Relaxed structures: Fm-3m NbC(100) on Pm-3m SrHg(110)

9 cells of NbC(100) on 4 of SrHg(110), with [01-2] along [1-12]; the film is strained by +1.9% and −3.9% in the plane and +0.5% along its normal. The learned potential PET-MAD placed the film on the substrate, for up to three pairs of terminations. DFT then relaxed up to 6 Å on each side of the interface, with the rest of the substrate held and the rest of the film rigid, and the same atoms of each slab alone.

The interface (54 C, 20 Hg, 54 Nb and 20 Sr atoms), relaxed in r2SCAN+rVV10:
148
Lattice="7.8972 5.5842 0 -7.8972 5.5842 0 0 0 38.4" pbc="T T F"
Sr -3.952 5.582 6.649
Sr -0.003 5.582 6.649
Sr 3.945 5.582 6.649
Sr 7.894 5.582 6.649
Hg -1.982 2.789 6.825
Hg 1.966 2.789 6.825
Hg -1.982 8.374 6.825
Hg 1.966 8.374 6.825
Hg -5.924 5.586 9.417
Hg -1.975 5.586 9.417
Hg 1.973 5.586 9.417
Hg 5.922 5.586 9.417
Sr -3.948 2.791 9.509
Sr 0 2.791 9.509
Sr 3.949 2.791 9.509
Sr 0 8.375 9.509
Sr 0 0 12.262
Hg -1.974 2.792 12.262
Hg 1.974 2.792 12.262
Sr -3.949 5.584 12.262
Sr 0 5.584 12.262
Sr 3.949 5.584 12.262
Hg -1.974 8.376 12.262
Hg 1.974 8.376 12.262
Hg -5.934 5.584 14.967
Hg -1.984 5.6 15.002
Hg 1.988 5.567 15.003
Hg 5.937 5.581 14.968
Sr -3.947 8.375 15.047
Sr -3.946 2.791 15.098
Sr -0.01 2.795 15.098
Sr 0.013 8.371 15.096
Sr -4.035 5.453 17.74
Sr 0.003 5.582 17.714
Sr 4.044 5.713 17.739
Hg 2.082 2.857 17.801
Sr -7.891 5.585 17.776
Hg -2.072 8.312 17.798
Hg 1.883 8.324 17.949
Hg -1.877 2.842 17.954
C 0.863 1.222 20.382
C 2.641 3.72 20.363
C -4.375 4.958 20.417
C 0.002 5.576 20.399
C 4.378 6.194 20.417
C -2.639 7.433 20.36
C -0.861 9.931 20.381
C -1.752 3.094 20.453
C 1.755 8.059 20.451
Nb 0.44 3.372 20.606
Nb 4.844 3.999 20.619
Nb -6.548 4.639 20.643
Nb -2.174 5.266 20.634
Nb 2.178 5.886 20.634
Nb 6.551 6.513 20.644
Nb -4.842 7.153 20.62
Nb -0.438 7.781 20.606
Nb 3.95 8.369 20.608
C 0.437 3.403 22.708
C 4.83 4.023 22.713
C -6.571 4.645 22.727
C -2.187 5.267 22.715
C 2.19 5.886 22.715
C 6.574 6.507 22.727
C -4.828 7.13 22.713
C -0.435 7.75 22.708
C 3.95 8.368 22.713
Nb 0.876 1.227 22.771
Nb -1.759 3.098 22.78
Nb 2.628 3.721 22.774
Nb -4.376 4.961 22.765
Nb 0.002 5.577 22.76
Nb 4.38 6.192 22.765
Nb -2.625 7.431 22.774
Nb 1.762 8.054 22.78
Nb -0.873 9.925 22.771
C 0.879 1.233 24.996
C -1.752 3.094 24.997
Nb 0.441 3.404 24.951
C 2.634 3.714 24.992
Nb 4.826 4.024 24.953
C -4.387 4.957 24.999
Nb -2.194 5.268 24.958
C 0.001 5.576 24.997
Nb 2.193 5.886 24.958
C 4.389 6.195 24.999
Nb 6.582 6.507 24.96
Nb -4.823 7.129 24.953
C -2.631 7.439 24.992
Nb -0.437 7.747 24.951
C 1.755 8.058 24.997
Nb 3.951 8.368 24.955
C -0.877 9.919 24.996
Nb 1.316 10.23 24.961
Nb 0.879 1.233 27.216
Nb -1.753 3.094 27.216
C 0.441 3.404 27.216
Nb 2.634 3.715 27.216
C 4.828 4.025 27.216
Nb -4.385 4.956 27.216
C -2.192 5.266 27.216
Nb 0.002 5.576 27.216
C 2.195 5.886 27.216
Nb 4.389 6.196 27.216
C 6.583 6.507 27.216
C -4.824 7.127 27.216
Nb -2.631 7.437 27.216
C -0.437 7.748 27.216
Nb 1.757 8.058 27.216
C 3.95 8.368 27.216
Nb -0.876 9.919 27.216
C 1.318 10.229 27.216
Nb 0.438 3.405 29.418
Nb 4.825 4.025 29.418
Nb -2.194 5.266 29.418
Nb 2.193 5.886 29.418
Nb 6.58 6.507 29.418
Nb -4.827 7.127 29.418
Nb -0.439 7.748 29.418
Nb 3.948 8.368 29.418
Nb 1.316 10.23 29.418
C 0.877 1.232 29.474
C -1.755 3.094 29.474
C 2.632 3.714 29.474
C -4.388 4.955 29.474
C 0 5.575 29.474
C 4.387 6.196 29.474
C -2.633 7.437 29.474
C 1.754 8.057 29.474
C -0.878 9.919 29.474
Nb 0.878 1.235 31.549
Nb -1.754 3.096 31.549
Nb 2.633 3.716 31.549
Nb -4.387 4.957 31.549
Nb 0 5.578 31.549
Nb 4.388 6.198 31.549
Nb -2.632 7.439 31.549
Nb 1.755 8.06 31.549
Nb -0.877 9.921 31.549
C 0.441 3.405 31.77
C 4.828 4.025 31.77
C -2.192 5.266 31.77
C 2.196 5.886 31.77
C 6.583 6.507 31.77
C -4.824 7.127 31.77
C -0.437 7.748 31.77
C 3.951 8.368 31.77
C 1.318 10.23 31.77

The strained slab of Fm-3m NbC(100) alone (54 C and 54 Nb atoms), relaxed in r2SCAN+rVV10:
108
Lattice="7.8972 5.5842 0 -7.8972 5.5842 0 0 0 25.6" pbc="T T F"
C 0.886 1.232 7.151
C -1.746 3.093 7.151
C 2.641 3.713 7.151
C -4.379 4.954 7.151
C 0.009 5.575 7.151
C 4.396 6.196 7.151
C -2.624 7.437 7.151
C 1.764 8.057 7.151
C -0.869 9.918 7.151
Nb 0.447 3.404 7.347
Nb 4.834 4.024 7.347
Nb -2.185 5.265 7.347
Nb 2.202 5.885 7.347
Nb 6.59 6.506 7.347
Nb -4.817 7.126 7.347
Nb -0.43 7.747 7.347
Nb 3.957 8.367 7.347
Nb 1.325 10.229 7.347
C 0.447 3.403 9.42
C 4.834 4.024 9.419
C -2.186 5.265 9.419
C 2.201 5.885 9.419
C 6.589 6.506 9.42
C -4.819 7.126 9.42
C -0.431 7.747 9.419
C 3.957 8.367 9.42
C 1.324 10.228 9.419
Nb 0.885 1.232 9.499
Nb -1.747 3.094 9.499
Nb 2.64 3.715 9.499
Nb -4.38 4.955 9.499
Nb 0.008 5.575 9.498
Nb 4.395 6.196 9.498
Nb -2.625 7.437 9.499
Nb 1.762 8.057 9.499
Nb -0.87 9.919 9.499
C 0.881 1.235 11.72
C -1.751 3.096 11.72
Nb 0.443 3.407 11.657
C 2.636 3.718 11.72
Nb 4.83 4.028 11.657
C -4.384 4.959 11.72
Nb -2.19 5.268 11.657
C 0.004 5.578 11.72
Nb 2.197 5.89 11.657
C 4.391 6.199 11.72
Nb 6.584 6.508 11.657
Nb -4.823 7.131 11.657
C -2.629 7.44 11.72
Nb -0.435 7.749 11.657
C 1.758 8.061 11.72
Nb 3.952 8.371 11.657
C -0.873 9.921 11.72
Nb 1.32 10.233 11.657
Nb 0.886 1.231 13.931
Nb -1.746 3.092 13.931
C 0.448 3.402 13.931
Nb 2.641 3.713 13.931
C 4.835 4.023 13.931
Nb -4.378 4.954 13.931
C -2.185 5.264 13.931
Nb 0.009 5.574 13.931
C 2.203 5.884 13.931
Nb 4.396 6.195 13.931
C 6.59 6.505 13.931
C -4.817 7.125 13.931
Nb -2.623 7.436 13.931
C -0.43 7.746 13.931
Nb 1.764 8.056 13.931
C 3.958 8.366 13.931
Nb -0.868 9.917 13.931
C 1.325 10.228 13.931
Nb 0.445 3.403 16.133
Nb 4.833 4.023 16.133
Nb -2.187 5.264 16.133
Nb 2.2 5.885 16.133
Nb 6.587 6.505 16.133
Nb -4.82 7.126 16.133
Nb -0.432 7.746 16.133
Nb 3.955 8.366 16.133
Nb 1.323 10.228 16.133
C 0.884 1.23 16.189
C -1.748 3.092 16.189
C 2.639 3.712 16.189
C -4.381 4.953 16.189
C 0.007 5.574 16.189
C 4.394 6.194 16.189
C -2.626 7.435 16.189
C 1.762 8.055 16.189
C -0.871 9.917 16.189
Nb 0.885 1.233 18.265
Nb -1.747 3.094 18.265
Nb 2.64 3.715 18.265
Nb -4.38 4.956 18.265
Nb 0.008 5.576 18.265
Nb 4.395 6.196 18.265
Nb -2.625 7.437 18.265
Nb 1.763 8.058 18.265
Nb -0.87 9.919 18.265
C 0.448 3.403 18.486
C 4.835 4.023 18.486
C -2.184 5.264 18.486
C 2.203 5.885 18.486
C 6.59 6.505 18.486
C -4.817 7.126 18.486
C -0.429 7.746 18.486
C 3.958 8.366 18.486
C 1.325 10.228 18.486
